Relaxed structures from a DFT study of C at the asymmetric 35.4° grain boundary (1 -4 1)/(-11 -4 5) (Σ27) in bcc Mo

They can include metastable forms and reference structures, such as a clean host or a free molecule. Learned potentials proposed many of the starting structures, and made any amorphous part.

A form of the boundary (C4Mo248), relaxed in r2SCAN:
252
Lattice="10.4499 0 -0.0017 0.475 12.0915 0.0027 -4.188 1.8587 31.296" pbc="T T T"
Mo 3.089 3.482 0.324
Mo 8.314 3.482 0.324
Mo 4.987 7.493 0.403
Mo 10.212 7.493 0.403
Mo 1.663 11.527 0.382
Mo 6.888 11.527 0.382
Mo 0.238 2.359 1.063
Mo 5.463 2.359 1.063
Mo 2.135 6.384 1.136
Mo 7.36 6.384 1.136
Mo 4.036 10.397 1.153
Mo 9.261 10.397 1.153
Mo 2.608 1.237 1.815
Mo 7.833 1.237 1.815
Mo 4.503 5.267 1.849
Mo 9.728 5.267 1.849
Mo 1.182 9.278 1.911
Mo 6.407 9.278 1.911
Mo 1.654 4.16 2.556
Mo 6.879 4.16 2.556
Mo 0.238 12.197 2.58
Mo 5.463 12.197 2.58
Mo 3.556 8.159 2.663
Mo 8.781 8.159 2.663
Mo 4.025 3.051 3.28
Mo 9.25 3.051 3.28
Mo 2.608 11.059 3.346
Mo 7.833 11.059 3.346
Mo 0.704 7.059 3.395
Mo 5.929 7.059 3.395
Mo 1.207 1.901 3.977
Mo 6.432 1.901 3.977
Mo 3.082 5.958 4.12
Mo 8.307 5.958 4.12
Mo 4.986 9.946 4.139
Mo 10.211 9.946 4.139
Mo 3.571 0.784 4.729
Mo 8.796 0.784 4.729
Mo 0.224 4.847 4.802
Mo 5.449 4.847 4.802
Mo 2.117 8.809 4.918
Mo 7.342 8.809 4.918
Mo 2.596 3.811 5.486
Mo 7.821 3.811 5.486
Mo 1.219 11.753 5.528
Mo 6.444 11.753 5.528
Mo 4.477 7.69 5.704
Mo 9.702 7.69 5.704
Mo -0.234 2.591 6.101
Mo 4.991 2.591 6.101
Mo 3.506 10.6 6.292
Mo 8.731 10.6 6.292
Mo 1.473 6.428 6.422
Mo 6.698 6.428 6.422
Mo 2.227 1.71 6.891
Mo 7.452 1.71 6.891
Mo 0.766 9.582 7.226
Mo 5.991 9.582 7.226
C 3.48 3.342 7.486
C 8.705 3.342 7.486
Mo 4.106 5.295 7.463
Mo 9.331 5.296 7.463
Mo -0.219 12.275 7.591
Mo 5.006 12.275 7.591
Mo 2.871 7.914 7.802
Mo 8.096 7.914 7.802
Mo 0.13 2.818 8.573
Mo 5.355 2.818 8.573
Mo 2.11 12.271 8.724
Mo 7.335 12.271 8.724
Mo -0.041 7.771 8.958
Mo 5.184 7.771 8.958
Mo 3.621 10.156 9.004
Mo 8.846 10.156 9.004
Mo 1.304 5.505 9.115
Mo 6.529 5.505 9.115
Mo 2.661 3.211 9.459
Mo 7.886 3.211 9.459
Mo -1.195 0.891 9.978
Mo 4.03 0.891 9.978
Mo 0.745 10.616 10.127
Mo 5.97 10.616 10.127
Mo 2.2 8.332 10.345
Mo 7.425 8.332 10.345
Mo 3.642 6.046 10.41
Mo 8.867 6.046 10.41
Mo -0.199 3.774 10.857
Mo 5.026 3.774 10.857
Mo 1.201 1.405 11.131
Mo 6.426 1.405 11.131
Mo 3.111 11.167 11.412
Mo 8.336 11.167 11.412
Mo -0.651 8.843 11.574
Mo 4.574 8.843 11.574
Mo 0.774 6.556 11.741
Mo 5.999 6.556 11.741
Mo 2.183 4.278 12.008
Mo 7.408 4.278 12.008
Mo 3.576 1.962 12.321
Mo 8.801 1.962 12.321
Mo 0.262 11.694 12.598
Mo 5.487 11.694 12.598
Mo 1.71 9.378 12.818
Mo 6.935 9.378 12.818
Mo 3.144 7.076 13.013
Mo 8.369 7.076 13.013
Mo -0.668 4.8 13.253
Mo 4.557 4.8 13.253
Mo 0.744 2.47 13.543
Mo 5.969 2.47 13.543
Mo 2.645 12.233 13.824
Mo 7.87 12.233 13.824
Mo -1.138 9.9 14.071
Mo 4.087 9.9 14.071
Mo 0.287 7.6 14.284
Mo 5.512 7.6 14.284
Mo 1.702 5.31 14.498
Mo 6.927 5.31 14.498
Mo 3.12 3.006 14.757
Mo 8.345 3.006 14.757
Mo -0.204 12.764 15.031
Mo 5.021 12.764 15.031
Mo 1.235 10.432 15.302
Mo 6.46 10.432 15.302
Mo 2.655 8.124 15.535
Mo 7.88 8.124 15.535
Mo -1.148 5.834 15.76
Mo 4.077 5.834 15.76
Mo 0.272 3.525 15.993
Mo 5.497 3.525 15.993
Mo 1.71 1.193 16.264
Mo 6.935 1.193 16.264
Mo -1.613 10.951 16.538
Mo 3.612 10.951 16.538
Mo -0.196 8.647 16.797
Mo 5.029 8.647 16.797
Mo 1.22 6.357 17.01
Mo 6.445 6.357 17.01
Mo 2.645 4.058 17.224
Mo 7.87 4.058 17.224
Mo -1.138 1.724 17.471
Mo 4.087 1.724 17.471
Mo 0.762 11.487 17.752
Mo 5.987 11.487 17.752
Mo 2.175 9.157 18.042
Mo 7.4 9.157 18.042
Mo -1.638 6.882 18.282
Mo 3.587 6.882 18.282
Mo -0.203 4.579 18.477
Mo 5.022 4.579 18.477
Mo 1.245 2.264 18.697
Mo 6.47 2.264 18.697
Mo -2.069 11.996 18.974
Mo 3.156 11.996 18.974
Mo -0.676 9.679 19.287
Mo 4.549 9.679 19.287
Mo 0.732 7.401 19.554
Mo 5.957 7.401 19.554
Mo 2.157 5.114 19.721
Mo 7.382 5.114 19.721
Mo -1.604 2.79 19.883
Mo 3.621 2.79 19.883
Mo 0.305 12.553 20.164
Mo 5.53 12.553 20.164
Mo 1.705 10.183 20.438
Mo 6.93 10.183 20.438
Mo -2.135 7.912 20.885
Mo 3.09 7.912 20.885
Mo -0.693 5.625 20.95
Mo 4.532 5.625 20.95
Mo 0.761 3.341 21.168
Mo 5.986 3.341 21.168
Mo 2.701 13.067 21.317
Mo 7.926 13.067 21.317
Mo -1.154 10.747 21.836
Mo 4.071 10.747 21.836
Mo 0.202 8.453 22.18
Mo 5.427 8.453 22.18
Mo -2.115 3.801 22.291
Mo 3.11 3.801 22.291
Mo 1.548 6.187 22.337
Mo 6.773 6.187 22.337
Mo -0.603 1.687 22.571
Mo 4.622 1.687 22.571
Mo 1.377 11.14 22.721
Mo 6.602 11.14 22.721
Mo -1.364 6.044 23.493
Mo 3.861 6.044 23.493
Mo 1.725 1.682 23.704
Mo 6.95 1.682 23.704
Mo -2.6 8.662 23.832
Mo 2.625 8.662 23.832
C -1.973 10.616 23.808
C 3.252 10.616 23.808
Mo 0.741 4.375 24.069
Mo 5.966 4.375 24.069
Mo -0.721 12.247 24.404
Mo 4.504 12.247 24.404
Mo 0.034 7.529 24.873
Mo 5.259 7.529 24.873
Mo -1.999 3.357 25.003
Mo 3.226 3.357 25.003
Mo 1.741 11.366 25.194
Mo 6.966 11.366 25.194
Mo -2.97 6.267 25.591
Mo 2.255 6.267 25.591
Mo 0.288 2.205 25.767
Mo 5.513 2.205 25.767
Mo -1.089 10.146 25.809
Mo 4.136 10.146 25.809
Mo -0.611 5.148 26.377
Mo 4.614 5.148 26.377
Mo 1.282 9.11 26.493
Mo 6.507 9.11 26.493
Mo -2.065 13.174 26.565
Mo 3.16 13.174 26.565
Mo -3.479 4.011 27.156
Mo 1.746 4.011 27.156
Mo -1.576 7.999 27.175
Mo 3.649 7.999 27.175
Mo 0.299 12.057 27.318
Mo 5.524 12.057 27.318
Mo -1.101 2.898 27.949
Mo 4.124 2.898 27.949
Mo 0.803 6.898 27.9
Mo 6.028 6.898 27.9
Mo -2.519 10.906 28.015
Mo 2.706 10.906 28.015
Mo -2.05 5.798 28.632
Mo 3.175 5.798 28.632
Mo 1.269 1.76 28.715
Mo 6.494 1.76 28.715
Mo -0.148 9.797 28.739
Mo 5.077 9.797 28.739
Mo 0.325 4.679 29.384
Mo 5.55 4.679 29.384
Mo -2.996 8.69 29.446
Mo 2.229 8.69 29.446
Mo -1.101 12.721 29.48
Mo 4.123 12.721 29.48
Mo -2.53 3.561 30.142
Mo 2.695 3.561 30.142
Mo -0.628 7.574 30.159
Mo 4.597 7.574 30.159
Mo 1.268 11.598 30.232
Mo 6.493 11.598 30.232
Mo -0.156 2.431 30.913
Mo 5.069 2.431 30.913
Mo -3.48 6.464 30.892
Mo 1.745 6.464 30.892
Mo -1.582 10.475 30.971
Mo 3.643 10.475 30.971

A form of the boundary (C4Mo250), relaxed in r2SCAN:
254
Lattice="10.4499 0 -0.0062 0.475 12.0915 0.0035 -4.1994 1.8876 31.5141" pbc="T T T"
Mo 3.086 3.478 0.307
Mo 8.315 3.478 0.33
Mo 4.988 7.495 0.401
Mo 10.212 7.496 0.404
Mo 1.662 11.528 0.381
Mo 6.888 11.531 0.387
Mo 0.236 2.356 1.066
Mo 5.467 2.357 1.066
Mo 2.137 6.387 1.129
Mo 7.362 6.384 1.142
Mo 4.035 10.396 1.157
Mo 9.262 10.4 1.159
Mo 2.61 1.227 1.81
Mo 7.833 1.234 1.823
Mo 4.513 5.269 1.835
Mo 9.729 5.273 1.847
Mo 1.177 9.283 1.909
Mo 6.409 9.28 1.918
Mo 1.649 4.159 2.536
Mo 6.891 4.163 2.558
Mo 0.232 12.195 2.591
Mo 5.464 12.186 2.591
Mo 3.562 8.172 2.658
Mo 8.781 8.164 2.68
Mo 4.052 3.037 3.241
Mo 9.249 3.048 3.292
Mo 0.7 7.072 3.374
Mo 5.929 7.063 3.396
Mo 2.6 11.061 3.361
Mo 7.828 11.063 3.367
Mo 1.195 1.895 3.98
Mo 6.431 1.899 3.997
Mo 3.092 5.972 4.093
Mo 8.316 5.96 4.132
Mo 10.196 9.95 4.149
Mo 4.982 9.946 4.153
Mo 3.571 0.778 4.737
Mo 8.784 0.777 4.758
Mo 5.466 4.847 4.799
Mo 0.223 4.868 4.781
Mo 2.108 8.833 4.919
Mo 7.33 8.813 4.945
Mo 2.682 3.734 5.331
Mo 7.818 3.798 5.491
Mo 6.422 11.75 5.56
Mo 1.202 11.759 5.564
Mo 4.476 7.715 5.72
Mo 9.679 7.71 5.722
Mo -0.267 2.602 6.121
Mo 4.988 2.593 6.142
Mo 1.544 6.599 6.314
Mo 3.503 10.621 6.326
Mo 8.713 10.599 6.334
Mo 6.697 6.43 6.428
Mo 2.234 1.661 6.9
Mo 7.427 1.703 6.937
Mo 0.715 9.582 7.236
Mo 5.929 9.571 7.247
Mo 1.462 4.346 7.429
Mo 4.187 5.368 7.388
C 8.648 3.33 7.54
C 3.438 3.402 7.531
Mo 9.253 5.297 7.465
Mo -0.243 12.259 7.645
Mo 5.008 12.307 7.639
Mo 8.064 7.921 7.863
Mo 2.877 8.025 7.869
Mo 5.292 2.89 8.628
Mo 0.013 2.675 8.711
Mo 2.107 12.289 8.789
Mo 7.329 12.296 8.812
Mo 5.162 7.762 9.035
Mo -0.084 7.827 9.07
Mo 3.644 10.189 9.086
Mo 8.838 10.17 9.068
Mo 6.515 5.524 9.228
Mo 7.837 3.251 9.535
Mo 1.241 5.612 9.517
Mo 2.68 3.148 9.628
Mo -1.222 0.88 10.083
Mo 4.03 0.896 10.06
Mo 0.739 10.643 10.21
Mo 5.968 10.636 10.212
Mo 2.199 8.373 10.447
Mo 7.417 8.356 10.429
Mo 8.834 6.076 10.506
Mo 3.647 6.074 10.56
Mo -0.233 3.782 10.975
Mo 5.017 3.777 10.965
Mo 1.198 1.411 11.238
Mo 6.41 1.43 11.216
Mo 3.105 11.19 11.504
Mo 8.327 11.187 11.501
Mo -0.666 8.869 11.669
Mo 4.57 8.868 11.671
Mo 5.993 6.575 11.843
Mo 0.754 6.592 11.893
Mo 7.397 4.295 12.118
Mo 2.179 4.282 12.15
Mo 3.57 1.966 12.438
Mo 8.787 1.973 12.429
Mo 0.252 11.709 12.7
Mo 5.483 11.711 12.695
Mo 1.702 9.407 12.921
Mo 6.924 9.397 12.918
Mo 3.138 7.097 13.119
Mo 8.347 7.099 13.121
Mo -0.688 4.818 13.37
Mo 4.546 4.814 13.367
Mo 5.959 2.485 13.649
Mo 0.73 2.485 13.651
Mo 2.638 12.25 13.928
Mo 7.857 12.255 13.922
Mo -1.152 9.92 14.172
Mo 4.075 9.92 14.166
Mo 0.277 7.62 14.39
Mo 5.5 7.62 14.39
Mo 1.691 5.323 14.622
Mo 6.914 5.326 14.61
Mo 3.112 3.017 14.874
Mo 8.331 3.02 14.875
Mo -0.216 12.778 15.137
Mo 5.013 12.777 15.141
Mo 1.224 10.451 15.408
Mo 6.447 10.451 15.403
Mo 2.644 8.141 15.646
Mo 7.87 8.141 15.641
Mo -1.164 5.848 15.87
Mo 4.063 5.848 15.865
Mo 0.26 3.538 16.108
Mo 5.483 3.538 16.103
Mo 1.694 1.212 16.37
Mo 6.923 1.211 16.374
Mo -1.624 10.969 16.636
Mo 3.595 10.972 16.637
Mo -0.207 8.663 16.901
Mo 5.016 8.665 16.889
Mo 1.207 6.369 17.121
Mo 6.43 6.369 17.121
Mo 2.632 4.069 17.345
Mo 7.859 4.069 17.339
Mo -1.151 1.734 17.589
Mo 4.069 1.739 17.583
Mo 0.747 11.504 17.862
Mo 5.977 11.504 17.86
Mo 2.16 9.175 18.144
Mo 7.395 9.171 18.141
Mo -1.64 6.89 18.39
Mo 3.569 6.892 18.392
Mo -0.217 4.592 18.593
Mo 5.005 4.582 18.59
Mo 1.224 2.278 18.816
Mo 6.455 2.28 18.811
Mo -2.08 12.016 19.082
Mo 3.137 12.023 19.073
Mo -0.69 9.694 19.393
Mo 4.528 9.707 19.361
Mo 5.952 7.397 19.618
Mo 0.714 7.414 19.668
Mo 2.137 5.121 19.84
Mo 7.373 5.12 19.842
Mo -1.62 2.802 20.01
Mo 3.602 2.799 20.007
Mo 0.297 12.558 20.295
Mo 5.509 12.578 20.273
Mo 1.69 10.212 20.546
Mo 6.94 10.207 20.536
Mo -2.128 7.913 21.005
Mo 3.06 7.914 20.951
Mo -0.71 5.633 21.082
Mo 4.508 5.616 21.064
Mo 5.968 3.346 21.301
Mo 0.739 3.353 21.299
Mo 7.929 13.109 21.428
Mo 2.677 13.093 21.451
Mo 4.027 10.841 21.883
Mo 5.466 8.377 21.994
Mo -1.13 10.738 21.976
Mo 0.192 8.465 22.283
Mo -2.131 3.819 22.443
Mo 3.063 3.8 22.425
Mo 6.791 6.162 22.441
Mo 1.544 6.227 22.476
Mo -0.622 1.693 22.699
Mo 4.6 1.7 22.722
Mo 6.694 11.314 22.8
Mo 1.415 11.099 22.883
Mo 3.83 5.964 23.642
Mo -1.357 6.068 23.648
Mo 1.699 1.681 23.872
Mo 6.95 1.73 23.866
Mo -2.546 8.692 24.046
C 3.269 10.587 23.98
C -1.941 10.659 23.971
Mo 2.52 8.621 24.123
Mo 5.245 9.643 24.082
Mo 0.778 4.418 24.264
Mo 5.992 4.407 24.275
Mo -0.72 12.286 24.574
Mo 4.473 12.328 24.611
Mo 0.01 7.559 25.083
Mo -2.007 3.39 25.177
Mo 3.203 3.368 25.185
Mo 5.163 7.39 25.197
Mo 1.718 11.396 25.369
Mo 6.974 11.387 25.39
Mo -2.972 6.279 25.789
Mo 2.23 6.274 25.791
Mo 5.504 2.229 25.947
Mo 0.284 2.239 25.951
Mo -1.111 10.191 26.02
Mo 4.025 10.255 26.18
Mo -0.624 5.176 26.566
Mo 4.599 5.156 26.592
Mo 1.24 9.142 26.712
Mo 6.484 9.121 26.73
Mo -2.077 13.212 26.753
Mo 3.135 13.211 26.774
Mo -3.489 4.039 27.362
Mo 1.725 4.043 27.358
Mo -1.609 8.029 27.379
Mo 3.615 8.017 27.418
Mo 0.276 12.09 27.514
Mo 5.511 12.094 27.531
Mo -1.121 2.926 28.144
Mo 0.777 6.926 28.115
Mo 6.006 6.917 28.137
Mo 4.107 2.928 28.15
Mo -2.542 10.941 28.219
Mo 2.655 10.952 28.27
Mo -2.074 5.825 28.831
Mo 1.243 1.803 28.92
Mo 6.475 1.794 28.92
Mo 3.145 5.817 28.853
Mo -0.185 9.826 28.953
Mo 5.058 9.83 28.975
Mo 0.297 4.709 29.593
Mo 5.53 4.706 29.602
Mo -3.022 8.716 29.664
Mo 2.194 8.72 29.676
Mo -1.126 12.755 29.688
Mo 4.097 12.762 29.701
Mo -2.555 3.589 30.352
Mo 2.672 3.593 30.354
Mo -0.656 7.605 30.369
Mo 4.57 7.602 30.382
Mo 1.24 11.632 30.445
Mo 6.471 11.633 30.445
Mo -0.182 2.458 31.124
Mo 5.045 2.461 31.13
Mo -3.505 6.493 31.107
Mo 1.719 6.494 31.11
Mo -1.608 10.511 31.181
Mo 3.621 10.511 31.203
